Relaxed structures from a DFT study of O on N's site at the prismatic stacking fault on (11-20) in AlN (P63mc)

They can include metastable forms and reference structures, such as a clean host or a free molecule. Learned potentials proposed many of the starting structures, and made any amorphous part.

A guest at one site (Al120N119O, charge +1), relaxed in r2SCAN:
240
Lattice="9.9579 0 0 0 10.7633 0 -2.4895 0 23.4933" pbc="T T T"
Al 0.015 0.896 0.717
N 3.093 0.896 0.721
Al 4.993 0.896 0.715
N 8.072 0.896 0.719
N 0.604 4.483 0.721
Al 2.504 4.483 0.717
N 5.583 4.483 0.72
Al 7.483 4.484 0.716
Al 0.014 6.277 0.716
N 3.093 6.277 0.719
Al 4.993 6.277 0.715
N 8.072 6.278 0.719
N 0.604 9.865 0.72
Al 2.504 9.865 0.716
N 5.583 9.865 0.719
Al 7.483 9.866 0.716
N 0.603 1.791 2.277
Al 2.503 1.792 2.27
N 5.582 1.791 2.274
Al 7.482 1.793 2.268
Al 0.014 3.585 2.269
N 3.092 3.585 2.276
Al 4.992 3.585 2.268
N 8.071 3.586 2.274
N 0.603 7.173 2.275
Al 2.503 7.173 2.269
N 5.582 7.173 2.274
Al 7.482 7.174 2.268
Al 0.013 8.966 2.268
N 3.092 8.967 2.274
Al 4.992 8.966 2.267
N 8.071 8.968 2.273
Al 0.012 0.892 3.822
N 3.091 0.893 3.833
Al 4.992 0.892 3.819
N 8.07 0.895 3.829
N 0.602 4.479 3.831
Al 2.501 4.482 3.824
N 5.58 4.48 3.829
Al 7.481 4.484 3.821
Al 0.012 6.274 3.821
N 3.091 6.275 3.829
Al 4.991 6.274 3.82
N 8.07 6.277 3.827
N 0.601 9.862 3.829
Al 2.501 9.862 3.821
N 5.58 9.862 3.827
Al 7.48 9.865 3.82
N 0.601 1.786 5.39
Al 2.499 1.792 5.374
N 5.578 1.787 5.384
Al 7.479 1.795 5.372
Al 0.01 3.582 5.376
N 3.089 3.583 5.391
Al 4.99 3.583 5.374
N 8.068 3.588 5.384
N 0.6 7.168 5.385
Al 2.499 7.17 5.374
N 5.578 7.169 5.383
Al 7.479 7.174 5.373
Al 0.008 8.961 5.371
N 3.089 8.967 5.386
Al 4.99 8.961 5.37
N 8.067 8.97 5.383
Al 0.004 0.881 6.926
Al 4.988 0.879 6.916
N 8.063 0.905 6.939
N 0.6 4.469 6.942
Al 2.496 4.487 6.93
N 5.575 4.472 6.938
Al 7.476 4.492 6.925
Al 0.006 6.264 6.926
N 3.089 6.278 6.938
Al 4.989 6.265 6.925
N 8.066 6.283 6.935
N 0.594 9.855 6.936
Al 2.488 9.866 6.921
N 5.575 9.856 6.934
Al 7.474 9.872 6.923
N 3.087 0.894 6.952
N 0.62 1.772 8.504
Al 2.489 1.822 8.454
N 5.561 1.782 8.486
Al 7.468 1.819 8.478
Al 0.005 3.568 8.493
N 3.094 3.575 8.509
Al 4.99 3.576 8.49
N 8.071 3.591 8.486
N 0.605 7.168 8.484
Al 2.495 7.186 8.48
N 5.581 7.166 8.483
Al 7.475 7.191 8.484
Al -0.003 8.941 8.477
Al 4.989 8.94 8.476
N 3.093 8.984 8.49
N 8.067 8.977 8.486
Al -0.021 0.894 10.007
O 3.117 0.945 9.992
Al 5.067 0.88 10.003
N 8.05 0.959 10.007
N 0.604 4.423 10.012
N 5.586 4.421 10.012
Al 2.495 4.503 10.013
Al 7.483 4.491 10.011
Al 0.009 6.277 10.009
Al 4.994 6.276 10.01
N 8.073 6.344 10.009
N 3.095 6.352 10.012
N 0.602 9.809 10.008
Al 2.465 9.767 10.026
N 5.569 9.808 10.006
Al 7.478 9.861 10.008
Al 7.471 0.9 11.817
N 0.617 0.974 11.791
N 5.557 0.972 11.802
N 3.096 4.419 11.808
N 8.073 4.424 11.812
Al 0.009 4.496 11.817
Al 4.995 4.495 11.818
N 0.606 6.349 11.809
Al 2.501 6.276 11.819
N 5.584 6.348 11.81
Al 7.481 6.278 11.816
N 3.093 9.837 11.786
N 8.063 9.812 11.811
Al -0.003 9.871 11.819
Al 5 9.87 11.819
Al 2.483 0.876 11.863
Al 0.004 1.827 13.334
N 3.093 1.791 13.332
Al 4.986 1.828 13.345
N 8.07 1.786 13.33
N 0.604 3.602 13.336
Al 2.493 3.579 13.338
N 5.584 3.601 13.338
Al 7.476 3.574 13.338
Al 0.007 7.201 13.335
N 3.095 7.181 13.329
Al 4.989 7.199 13.337
N 8.073 7.174 13.336
Al 7.473 8.95 13.341
N 0.607 8.989 13.329
Al 2.496 8.955 13.336
N 5.578 8.986 13.334
N 0.597 0.911 14.879
Al 2.494 0.894 14.904
N 5.577 0.911 14.883
Al 7.477 0.891 14.897
Al 0.007 4.502 14.897
N 3.088 4.484 14.884
Al 4.988 4.501 14.898
N 8.067 4.481 14.887
N 0.6 6.294 14.884
Al 2.498 6.277 14.895
N 5.578 6.293 14.886
Al 7.477 6.274 14.897
Al 0.006 9.882 14.897
N 3.087 9.867 14.878
Al 4.987 9.882 14.899
N 8.066 9.863 14.885
Al 0.01 1.803 16.446
N 3.091 1.798 16.438
Al 4.992 1.802 16.448
N 8.069 1.795 16.438
N 0.601 3.596 16.438
Al 2.501 3.593 16.447
N 5.579 3.595 16.439
Al 7.48 3.59 16.448
Al 0.011 7.183 16.447
N 3.091 7.179 16.437
Al 4.991 7.183 16.448
N 8.069 7.177 16.439
N 0.601 8.978 16.436
Al 2.501 8.972 16.445
N 5.579 8.978 16.438
Al 7.48 8.97 16.448
N 0.602 0.902 17.992
Al 2.502 0.9 18
N 5.581 0.902 17.994
Al 7.482 0.899 18
N -1.887 4.487 17.995
Al 0.013 4.49 18
N 3.092 4.488 17.995
Al 4.992 4.49 18.001
N 0.603 6.284 17.993
Al 2.502 6.282 17.999
N 5.581 6.284 17.994
Al 7.481 6.281 18
N -1.887 9.869 17.994
Al 0.013 9.871 17.999
N 3.092 9.87 17.992
Al 4.992 9.871 18
N -1.886 1.796 19.549
N 3.093 1.797 19.548
N 0.604 3.591 19.549
N 5.582 3.591 19.549
N -1.886 7.178 19.549
N 3.093 7.178 19.548
N 0.604 8.973 19.547
N 5.582 8.973 19.548
Al 0.014 1.797 19.552
Al 4.993 1.797 19.553
Al 2.503 3.591 19.552
Al 7.483 3.59 19.553
Al 0.014 7.179 19.552
Al 4.993 7.179 19.553
Al 2.504 8.972 19.551
Al 7.483 8.971 19.552
N 0.604 0.899 21.103
Al 2.504 0.898 21.104
N 5.583 0.899 21.103
Al 7.483 0.898 21.105
N -1.885 4.486 21.105
Al 0.015 4.486 21.105
N 3.094 4.486 21.104
Al 4.994 4.487 21.105
N 0.604 6.28 21.103
Al 2.504 6.28 21.104
N 5.583 6.28 21.103
Al 7.483 6.28 21.105
N -1.885 9.868 21.104
Al 0.015 9.868 21.104
N 3.094 9.868 21.103
Al 4.994 9.868 21.104
N -1.885 1.794 22.659
Al 0.015 1.794 22.658
N 3.094 1.794 22.658
Al 4.994 1.794 22.657
N 0.604 3.588 22.659
Al 2.504 3.588 22.657
N 5.583 3.588 22.658
Al 7.483 3.588 22.658
N -1.885 7.176 22.659
Al 0.015 7.176 22.657
N 3.094 7.176 22.658
Al 4.994 7.176 22.657
N 0.604 8.97 22.658
Al 2.504 8.969 22.656
N 5.583 8.97 22.657
Al 7.483 8.969 22.657

A guest at one site (Al120N119O, charge +1), relaxed in r2SCAN:
240
Lattice="9.9579 0 0 0 10.7633 0 -2.4895 0 23.4933" pbc="T T T"
Al 0.012 0.895 0.713
N 3.092 0.895 0.719
Al 4.992 0.895 0.712
N 8.07 0.896 0.719
N 0.602 4.483 0.721
Al 2.502 4.484 0.714
N 5.581 4.484 0.719
Al 7.481 4.485 0.713
Al 0.012 6.277 0.714
N 3.091 6.277 0.721
Al 4.991 6.278 0.713
N 8.07 6.278 0.719
N 0.602 9.865 0.72
Al 2.502 9.865 0.714
N 5.581 9.865 0.719
Al 7.481 9.866 0.713
N 0.6 1.792 2.274
Al 2.499 1.792 2.264
N 5.579 1.793 2.273
Al 7.479 1.793 2.265
Al 0.01 3.586 2.266
N 3.09 3.586 2.277
Al 4.991 3.586 2.264
N 8.068 3.587 2.275
N 0.601 7.173 2.275
Al 2.5 7.175 2.266
N 5.579 7.174 2.274
Al 7.479 7.176 2.265
Al 0.01 8.967 2.266
N 3.09 8.968 2.275
Al 4.99 8.968 2.265
N 8.069 8.969 2.273
Al 0.006 0.892 3.816
N 3.088 0.897 3.828
Al 4.989 0.893 3.815
N 8.066 0.897 3.827
N 0.599 4.482 3.832
Al 2.496 4.486 3.813
N 5.575 4.483 3.828
Al 7.477 4.487 3.817
Al 0.008 6.278 3.82
N 3.087 6.277 3.832
Al 4.988 6.278 3.819
N 8.066 6.279 3.827
N 0.599 9.863 3.828
Al 2.498 9.865 3.819
N 5.577 9.864 3.826
Al 7.478 9.866 3.819
N 0.593 1.791 5.381
Al 2.489 1.79 5.364
N 5.574 1.791 5.38
Al 7.475 1.794 5.371
Al 0.001 3.581 5.37
N 3.086 3.585 5.395
Al 4.99 3.58 5.364
N 8.06 3.592 5.385
N 0.598 7.17 5.387
Al 2.495 7.183 5.371
N 5.574 7.171 5.383
Al 7.476 7.179 5.371
Al 0.006 8.967 5.374
N 3.087 8.973 5.386
Al 4.989 8.967 5.372
N 8.065 8.971 5.382
Al -0.003 0.885 6.92
N 3.086 0.92 6.936
Al 4.988 0.881 6.917
N 8.06 0.905 6.934
N 0.605 4.47 6.946
Al 2.472 4.528 6.868
N 5.552 4.475 6.936
Al 7.467 4.498 6.921
Al -0.002 6.276 6.931
N 3.085 6.279 6.944
Al 4.987 6.281 6.928
N 8.059 6.283 6.933
N 0.596 9.863 6.934
Al 2.492 9.873 6.928
N 5.572 9.859 6.933
Al 7.473 9.872 6.927
N 0.609 1.8 8.478
Al 2.473 1.759 8.482
N 5.565 1.788 8.478
Al 7.471 1.806 8.485
Al -0.022 3.566 8.487
O 3.1 3.594 8.48
Al 5.06 3.563 8.48
N 8.05 3.597 8.482
N 0.6 7.169 8.485
Al 2.488 7.205 8.491
N 5.579 7.168 8.485
Al 7.474 7.199 8.489
Al 0.003 8.954 8.49
N 3.092 8.984 8.489
Al 4.987 8.953 8.49
N 8.069 8.978 8.484
Al 0.008 0.9 10.016
Al 4.998 0.897 10.021
N 3.099 1.002 10.015
N 8.071 0.966 10.006
N 0.627 4.406 9.994
N 5.556 4.416 10.007
Al 2.494 4.501 10.048
Al 7.472 4.488 10.016
Al 0.009 6.277 10.009
N 3.093 6.313 9.991
Al 4.993 6.281 10.012
N 8.071 6.332 10.005
N 0.608 9.816 10.005
N 5.582 9.812 10.007
Al 2.5 9.878 10.015
Al 7.48 9.871 10.012
Al 2.499 0.903 11.828
Al 7.484 0.896 11.82
N 0.605 0.967 11.81
N 5.587 0.966 11.813
N 3.096 4.414 11.812
N 8.074 4.416 11.805
Al 0.013 4.481 11.818
Al 4.993 4.49 11.829
N 0.607 6.334 11.803
Al 2.502 6.281 11.823
N 5.584 6.338 11.807
Al 7.484 6.276 11.818
N 3.098 9.816 11.805
N 8.076 9.806 11.808
Al 0.013 9.874 11.817
Al 4.997 9.875 11.82
Al 0.007 1.816 13.342
N 3.097 1.788 13.343
Al 4.99 1.817 13.343
N 8.075 1.786 13.34
N 0.606 3.597 13.338
Al 2.496 3.563 13.348
N 5.586 3.598 13.34
Al 7.479 3.565 13.341
Al 0.01 7.197 13.335
N 3.098 7.17 13.332
Al 4.992 7.199 13.338
N 8.076 7.167 13.334
Al 7.48 8.95 13.336
N 0.608 8.978 13.332
Al 2.5 8.954 13.334
N 5.586 8.979 13.335
N 0.601 0.904 14.888
Al 2.499 0.887 14.901
N 5.58 0.905 14.889
Al 7.479 0.886 14.899
Al 0.009 4.497 14.898
N 3.091 4.48 14.887
Al 4.99 4.497 14.9
N 8.069 4.478 14.886
N 0.601 6.288 14.884
Al 2.499 6.272 14.897
N 5.58 6.288 14.885
Al 7.479 6.27 14.897
Al 0.01 9.876 14.895
N 3.091 9.859 14.885
Al 4.99 9.877 14.897
N 8.07 9.858 14.886
Al 0.013 1.797 16.447
N 3.092 1.792 16.442
Al 4.992 1.797 16.448
N 8.071 1.792 16.441
N 0.603 3.591 16.44
Al 2.503 3.586 16.448
N 5.582 3.591 16.441
Al 7.482 3.585 16.447
Al 0.013 7.179 16.446
N 3.092 7.174 16.439
Al 4.993 7.179 16.447
N 8.071 7.173 16.44
N 0.603 8.972 16.439
Al 2.503 8.968 16.446
N 5.582 8.973 16.44
Al 7.482 8.967 16.446
N 0.604 0.898 17.996
Al 2.503 0.896 18
N 5.583 0.898 17.997
Al 7.483 0.896 17.999
N -1.886 4.484 17.996
Al 0.014 4.486 17.999
N 3.093 4.485 17.996
Al 4.993 4.486 18
N 0.604 6.28 17.995
Al 2.504 6.278 17.998
N 5.583 6.28 17.995
Al 7.483 6.278 17.999
N -1.886 9.865 17.996
Al 0.014 9.867 17.998
N 3.093 9.866 17.995
Al 4.993 9.868 17.999
N -1.885 7.175 19.55
N 3.094 7.175 19.55
N 0.604 8.969 19.549
N 5.583 8.97 19.55
N -1.885 1.794 19.55
Al 0.014 1.794 19.551
N 3.094 1.794 19.55
Al 4.993 1.794 19.551
N 0.604 3.588 19.55
Al 2.504 3.587 19.551
N 5.583 3.588 19.55
Al 7.483 3.587 19.551
Al 0.015 7.176 19.551
Al 4.994 7.176 19.551
Al 2.504 8.969 19.55
Al 7.483 8.969 19.551
N 0.604 0.896 21.104
Al 2.504 0.896 21.103
N 5.583 0.896 21.104
Al 7.483 0.896 21.103
N -1.885 4.484 21.105
Al 0.014 4.485 21.103
N 3.093 4.484 21.105
Al 4.993 4.485 21.103
N 0.604 6.278 21.104
Al 2.504 6.278 21.102
N 5.583 6.278 21.104
Al 7.483 6.278 21.103
N -1.886 9.866 21.104
Al 0.014 9.866 21.103
N 3.093 9.866 21.104
Al 4.993 9.866 21.103
N -1.886 1.793 22.659
Al 0.013 1.793 22.655
N 3.093 1.793 22.658
Al 4.993 1.793 22.655
N 0.603 3.587 22.66
Al 2.503 3.587 22.654
N 5.582 3.587 22.659
Al 7.482 3.587 22.655
N -1.886 7.175 22.659
Al 0.014 7.175 22.655
N 3.093 7.175 22.659
Al 4.993 7.175 22.655
N 0.603 8.968 22.659
Al 2.503 8.968 22.654
N 5.582 8.969 22.658
Al 7.482 8.968 22.655

A guest at one site (Al120N119O, charge +1), relaxed in r2SCAN:
240
Lattice="9.9579 0 0 0 10.7633 0 -2.4895 0 23.4933" pbc="T T T"
Al 0.011 0.895 0.713
N 3.091 0.895 0.724
Al 4.991 0.895 0.711
N 8.069 0.897 0.721
N 0.601 4.483 0.722
Al 2.501 4.484 0.713
N 5.579 4.484 0.72
Al 7.48 4.485 0.712
Al 0.011 6.277 0.713
N 3.091 6.277 0.721
Al 4.991 6.277 0.712
N 8.069 6.278 0.719
N 0.601 9.866 0.72
Al 2.5 9.864 0.711
N 5.58 9.866 0.719
Al 7.48 9.866 0.712
N 0.6 1.792 2.28
Al 2.497 1.795 2.262
N 5.576 1.793 2.275
Al 7.478 1.796 2.263
Al 0.008 3.588 2.267
N 3.088 3.586 2.279
Al 4.989 3.588 2.265
N 8.067 3.588 2.274
N 0.599 7.174 2.275
Al 2.498 7.174 2.264
N 5.578 7.174 2.273
Al 7.478 7.175 2.265
Al 0.007 8.966 2.263
N 3.089 8.969 2.275
Al 4.99 8.967 2.262
N 8.066 8.97 2.274
Al 0.002 0.892 3.818
N 3.087 0.893 3.842
Al 4.99 0.891 3.812
N 8.062 0.9 3.83
N 0.598 4.481 3.831
Al 2.496 4.49 3.819
N 5.574 4.483 3.828
Al 7.476 4.487 3.818
Al 0.007 6.279 3.821
N 3.088 6.281 3.83
Al 4.989 6.279 3.819
N 8.065 6.28 3.827
N 0.594 9.866 3.826
Al 2.489 9.862 3.812
N 5.575 9.866 3.825
Al 7.476 9.866 3.818
Al 2.477 1.826 5.325
N 0.607 1.784 5.395
N 5.552 1.789 5.384
Al 7.469 1.8 5.369
Al 0.001 3.591 5.378
N 3.085 3.581 5.394
Al 4.989 3.597 5.376
N 8.06 3.587 5.381
N 0.597 7.179 5.382
Al 2.494 7.177 5.374
N 5.573 7.176 5.38
Al 7.475 7.176 5.375
Al 0.001 8.968 5.37
N 3.085 8.989 5.384
Al 4.989 8.964 5.366
N 8.06 8.975 5.384
Al -0.025 0.888 6.929
O 3.094 0.905 6.929
Al 5.06 0.888 6.929
N 8.041 0.906 6.932
N 0.592 4.479 6.932
Al 2.486 4.506 6.929
N 5.573 4.479 6.931
Al 7.473 4.497 6.929
Al 0.001 6.274 6.929
N 3.085 6.291 6.931
Al 4.985 6.273 6.929
N 8.062 6.287 6.931
Al 2.475 9.819 6.929
N 0.605 9.876 6.932
N 5.553 9.864 6.932
Al 7.467 9.869 6.929
N 0.612 1.778 8.468
N 5.561 1.784 8.477
Al 7.469 1.82 8.495
Al 2.473 1.85 8.547
Al 0 3.574 8.487
N 3.093 3.59 8.471
Al 4.99 3.579 8.489
N 8.068 3.594 8.481
N 0.604 7.172 8.479
Al 2.494 7.195 8.49
N 5.581 7.169 8.481
Al 7.475 7.194 8.489
Al 0 8.947 8.495
Al 4.988 8.943 8.498
N 3.093 8.993 8.476
N 8.068 8.981 8.477
Al 0.008 0.89 10.014
N 3.1 0.944 9.99
Al 4.998 0.887 10.018
N 8.072 0.961 10.004
N 0.611 4.419 10.003
N 5.586 4.421 10.007
Al 2.505 4.498 10.014
Al 7.483 4.49 10.015
Al 0.014 6.277 10.012
N 3.099 6.346 10.005
Al 4.997 6.277 10.015
N 8.077 6.342 10.006
N 0.603 9.804 10.007
N 5.586 9.804 10.008
Al 2.495 9.859 10.022
Al 7.483 9.867 10.015
Al 2.504 0.891 11.821
Al 7.483 0.895 11.82
N 0.61 0.962 11.805
N 5.585 0.961 11.809
N 3.099 4.422 11.806
N 8.078 4.421 11.809
Al 0.017 4.488 11.818
Al 4.996 4.489 11.82
N 0.61 6.342 11.808
Al 2.506 6.278 11.82
N 5.589 6.342 11.81
Al 7.486 6.277 11.819
N 3.099 9.804 11.809
N 8.076 9.805 11.81
Al 0.013 9.869 11.821
Al 4.997 9.867 11.822
Al 0.012 1.817 13.336
N 3.098 1.785 13.334
Al 4.991 1.817 13.339
N 8.077 1.785 13.337
N 0.609 3.597 13.336
Al 2.501 3.567 13.336
N 5.588 3.597 13.337
Al 7.481 3.567 13.337
Al 0.012 7.196 13.337
N 3.099 7.168 13.337
Al 4.992 7.196 13.338
N 8.078 7.168 13.337
Al 2.501 8.947 13.339
Al 7.48 8.948 13.339
N 0.609 8.979 13.337
N 5.588 8.978 13.339
N 0.602 0.905 14.885
Al 2.501 0.887 14.895
N 5.581 0.905 14.887
Al 7.48 0.887 14.896
Al 0.012 4.495 14.895
N 3.092 4.477 14.886
Al 4.991 4.495 14.896
N 8.071 4.477 14.887
N 0.603 6.287 14.887
Al 2.501 6.269 14.896
N 5.582 6.286 14.888
Al 7.481 6.269 14.896
Al 0.011 9.876 14.896
N 3.092 9.859 14.887
Al 4.991 9.877 14.897
N 8.071 9.859 14.887
Al 0.014 1.797 16.445
N 3.093 1.791 16.44
Al 4.994 1.797 16.445
N 8.072 1.791 16.441
N 0.604 3.59 16.44
Al 2.504 3.585 16.444
N 5.583 3.59 16.441
Al 7.483 3.585 16.445
Al 0.015 7.178 16.445
N 3.093 7.173 16.441
Al 4.994 7.178 16.445
N 8.072 7.173 16.441
N 0.604 8.972 16.441
Al 2.504 8.967 16.445
N 5.583 8.972 16.441
Al 7.483 8.967 16.445
N 0.604 0.898 17.996
Al 2.504 0.896 17.997
N 5.583 0.898 17.996
Al 7.483 0.896 17.997
N -1.885 4.483 17.997
Al 0.015 4.485 17.997
N 3.094 4.483 17.996
Al 4.994 4.486 17.997
N 0.604 6.279 17.996
Al 2.504 6.277 17.997
N 5.583 6.279 17.996
Al 7.483 6.277 17.997
N -1.885 9.865 17.997
Al 0.015 9.867 17.997
N 3.094 9.865 17.996
Al 4.994 9.867 17.997
Al 0.015 1.794 19.55
Al 4.994 1.794 19.549
Al 2.504 3.587 19.549
Al 7.483 3.587 19.55
Al 0.015 7.175 19.549
Al 4.994 7.176 19.549
Al 2.504 8.968 19.549
Al 7.483 8.968 19.549
N -1.885 1.793 19.551
N 3.094 1.793 19.55
N 0.604 3.587 19.551
N 5.583 3.588 19.55
N -1.885 7.175 19.551
N 3.094 7.175 19.55
N 0.604 8.969 19.55
N 5.583 8.969 19.55
N 0.604 0.896 21.106
Al 2.504 0.896 21.101
N 5.583 0.897 21.105
Al 7.483 0.896 21.102
N -1.886 4.484 21.106
Al 0.014 4.484 21.102
N 3.093 4.484 21.105
Al 4.993 4.485 21.101
N 0.604 6.278 21.105
Al 2.504 6.278 21.101
N 5.583 6.278 21.105
Al 7.482 6.278 21.101
N -1.886 9.866 21.105
Al 0.014 9.866 21.101
N 3.093 9.866 21.104
Al 4.993 9.866 21.101
N -1.887 1.793 22.661
Al 0.013 1.793 22.654
N 3.092 1.793 22.659
Al 4.992 1.794 22.653
N 0.602 3.586 22.661
Al 2.502 3.587 22.653
N 5.581 3.587 22.659
Al 7.481 3.587 22.654
N -1.887 7.175 22.659
Al 0.013 7.174 22.653
N 3.092 7.175 22.659
Al 4.992 7.175 22.653
N 0.603 8.968 22.659
Al 2.503 8.968 22.652
N 5.581 8.969 22.659
Al 7.481 8.968 22.653

A guest at one site (Al120N119O, charge +1), relaxed in r2SCAN:
240
Lattice="9.9579 0 0 0 10.7633 0 -2.4895 0 23.4933" pbc="T T T"
Al 0.007 0.894 0.709
N 3.089 0.897 0.721
Al 4.99 0.894 0.709
N 8.067 0.897 0.72
N 0.6 4.484 0.726
Al 2.498 4.486 0.708
N 5.576 4.484 0.721
Al 7.478 4.487 0.71
Al 0.009 6.279 0.713
N 3.088 6.277 0.725
Al 4.989 6.28 0.712
N 8.067 6.279 0.72
N 0.6 9.865 0.721
Al 2.499 9.865 0.711
N 5.578 9.866 0.719
Al 7.478 9.866 0.712
N 0.594 1.794 2.273
Al 2.489 1.79 2.258
N 5.576 1.794 2.272
Al 7.476 1.793 2.264
Al 0.002 3.584 2.264
N 3.087 3.584 2.289
Al 4.99 3.583 2.258
N 8.062 3.591 2.277
N 0.599 7.173 2.278
Al 2.496 7.181 2.264
N 5.575 7.175 2.275
Al 7.477 7.178 2.264
Al 0.007 8.971 2.267
N 3.088 8.972 2.277
Al 4.99 8.971 2.265
N 8.066 8.97 2.274
Al 0.001 0.897 3.817
N 3.086 0.915 3.829
Al 4.989 0.893 3.813
N 8.061 0.901 3.829
N 0.607 4.477 3.84
Al 2.477 4.518 3.771
N 5.553 4.483 3.829
Al 7.47 4.49 3.816
Al 0.001 6.285 3.825
N 3.086 6.272 3.838
Al 4.989 6.29 3.823
N 8.061 6.276 3.826
N 0.597 9.872 3.827
Al 2.494 9.866 3.821
N 5.573 9.869 3.826
Al 7.475 9.866 3.822
Al 2.477 1.739 5.377
N 0.606 1.809 5.379
N 5.553 1.797 5.379
Al 7.47 1.789 5.378
Al -0.023 3.587 5.378
O 3.094 3.592 5.379
Al 5.064 3.587 5.377
N 8.042 3.592 5.38
N 0.593 7.176 5.38
Al 2.488 7.191 5.378
N 5.574 7.175 5.38
Al 7.475 7.181 5.378
Al 0.003 8.973 5.378
N 3.085 8.978 5.38
Al 4.987 8.972 5.378
N 8.063 8.973 5.38
Al -0.001 0.888 6.937
N 3.086 0.922 6.927
Al 4.988 0.884 6.941
N 8.061 0.908 6.927
N 0.607 4.47 6.916
N 5.553 4.476 6.927
Al 7.468 4.499 6.938
Al -0.001 6.276 6.929
N 3.086 6.279 6.918
Al 4.988 6.281 6.931
N 8.061 6.283 6.931
N 0.597 9.865 6.929
Al 2.493 9.875 6.934
N 5.573 9.862 6.931
Al 7.474 9.874 6.932
Al 2.475 4.527 6.983
N 0.602 1.785 8.481
Al 2.489 1.811 8.5
N 5.583 1.785 8.481
Al 7.476 1.814 8.494
Al 0.002 3.563 8.495
N 3.094 3.593 8.465
Al 4.989 3.561 8.5
N 8.07 3.599 8.477
N 0.606 7.165 8.476
Al 2.496 7.203 8.495
N 5.583 7.166 8.479
Al 7.477 7.199 8.494
Al 0.007 8.95 8.491
Al 4.989 8.95 8.493
N 3.096 8.981 8.477
N 8.074 8.979 8.48
Al 0.014 0.891 10.016
Al 4.998 0.892 10.017
N 3.101 0.961 10.007
N 8.078 0.96 10.007
N 0.612 4.422 10.001
N 5.587 4.423 10.005
Al 2.506 4.487 10.017
Al 7.485 4.49 10.015
Al 0.016 6.278 10.013
N 3.099 6.337 10.001
Al 4.996 6.277 10.014
N 8.078 6.341 10.007
N 0.611 9.802 10.007
N 5.589 9.803 10.008
Al 2.506 9.868 10.016
Al 7.486 9.869 10.014
Al 2.508 0.893 11.82
Al 7.487 0.893 11.819
N 0.612 0.959 11.811
N 5.591 0.959 11.812
N 3.102 4.419 11.808
N 8.08 4.421 11.809
Al 0.018 4.487 11.817
Al 4.998 4.487 11.819
N 0.612 6.34 11.808
Al 2.508 6.276 11.817
N 5.59 6.341 11.81
Al 7.487 6.276 11.819
N 3.102 9.802 11.81
N 8.08 9.803 11.811
Al 0.019 9.867 11.819
Al 4.998 9.868 11.82
Al 0.013 1.815 13.337
N 3.1 1.784 13.339
Al 4.993 1.815 13.337
N 8.079 1.785 13.339
N 0.611 3.596 13.337
Al 2.503 3.565 13.336
N 5.59 3.596 13.338
Al 7.482 3.565 13.337
Al 0.014 7.196 13.336
N 3.1 7.165 13.337
Al 4.993 7.196 13.337
N 8.08 7.166 13.338
Al 2.503 8.947 13.337
Al 7.482 8.947 13.337
N 0.611 8.977 13.338
N 5.59 8.977 13.339
N 0.604 0.904 14.888
Al 2.502 0.886 14.895
N 5.583 0.904 14.889
Al 7.482 0.886 14.895
Al 0.013 4.494 14.894
N 3.093 4.476 14.887
Al 4.992 4.494 14.895
N 8.072 4.476 14.888
N 0.604 6.285 14.888
Al 2.502 6.268 14.894
N 5.583 6.286 14.888
Al 7.482 6.268 14.895
Al 0.013 9.875 14.895
N 3.093 9.857 14.888
Al 4.992 9.875 14.895
N 8.072 9.858 14.889
Al 0.015 1.795 16.444
N 3.094 1.79 16.442
Al 4.994 1.796 16.444
N 8.073 1.79 16.442
N 0.605 3.59 16.442
Al 2.505 3.584 16.444
N 5.584 3.59 16.442
Al 7.484 3.584 16.444
Al 0.015 7.177 16.444
N 3.094 7.172 16.441
Al 4.994 7.177 16.444
N 8.073 7.172 16.442
N 0.605 8.971 16.442
Al 2.505 8.966 16.444
N 5.584 8.971 16.442
Al 7.484 8.966 16.444
N 0.605 0.897 17.998
Al 2.504 0.895 17.996
N 5.583 0.897 17.997
Al 7.483 0.895 17.996
N -1.885 4.483 17.998
Al 0.015 4.485 17.996
N 3.094 4.483 17.997
Al 4.994 4.485 17.996
N 0.605 6.278 17.998
Al 2.504 6.277 17.996
N 5.583 6.279 17.997
Al 7.483 6.277 17.996
N -1.885 9.864 17.998
Al 0.015 9.866 17.996
N 3.094 9.864 17.997
Al 4.994 9.867 17.996
Al 0.014 1.793 19.548
Al 4.993 1.794 19.548
Al 2.504 3.586 19.548
Al 7.483 3.586 19.549
Al 0.014 7.175 19.549
Al 4.993 7.175 19.548
Al 2.504 8.968 19.548
Al 7.483 8.968 19.548
N -1.885 1.793 19.552
N 3.093 1.793 19.551
N 0.604 3.587 19.553
N 5.583 3.587 19.552
N -1.885 7.174 19.552
N 3.093 7.174 19.551
N 0.604 8.968 19.552
N 5.583 8.969 19.551
N 0.603 0.896 21.106
Al 2.503 0.895 21.099
N 5.582 0.896 21.106
Al 7.481 0.895 21.1
N -1.886 4.484 21.108
Al 0.013 4.484 21.101
N 3.092 4.484 21.106
Al 4.992 4.485 21.1
N 0.603 6.277 21.107
Al 2.503 6.278 21.1
N 5.582 6.278 21.106
Al 7.481 6.278 21.101
N -1.887 9.865 21.106
Al 0.013 9.865 21.1
N 3.092 9.865 21.105
Al 4.992 9.866 21.1
N -1.888 1.793 22.66
Al 0.011 1.792 22.651
N 3.09 1.794 22.659
Al 4.99 1.793 22.652
N 0.601 3.586 22.664
Al 2.502 3.586 22.651
N 5.58 3.588 22.661
Al 7.479 3.586 22.653
N -1.888 7.174 22.661
Al 0.011 7.175 22.653
N 3.09 7.174 22.66
Al 4.991 7.176 22.652
N 0.601 8.968 22.661
Al 2.502 8.968 22.652
N 5.58 8.969 22.66
Al 7.48 8.968 22.653
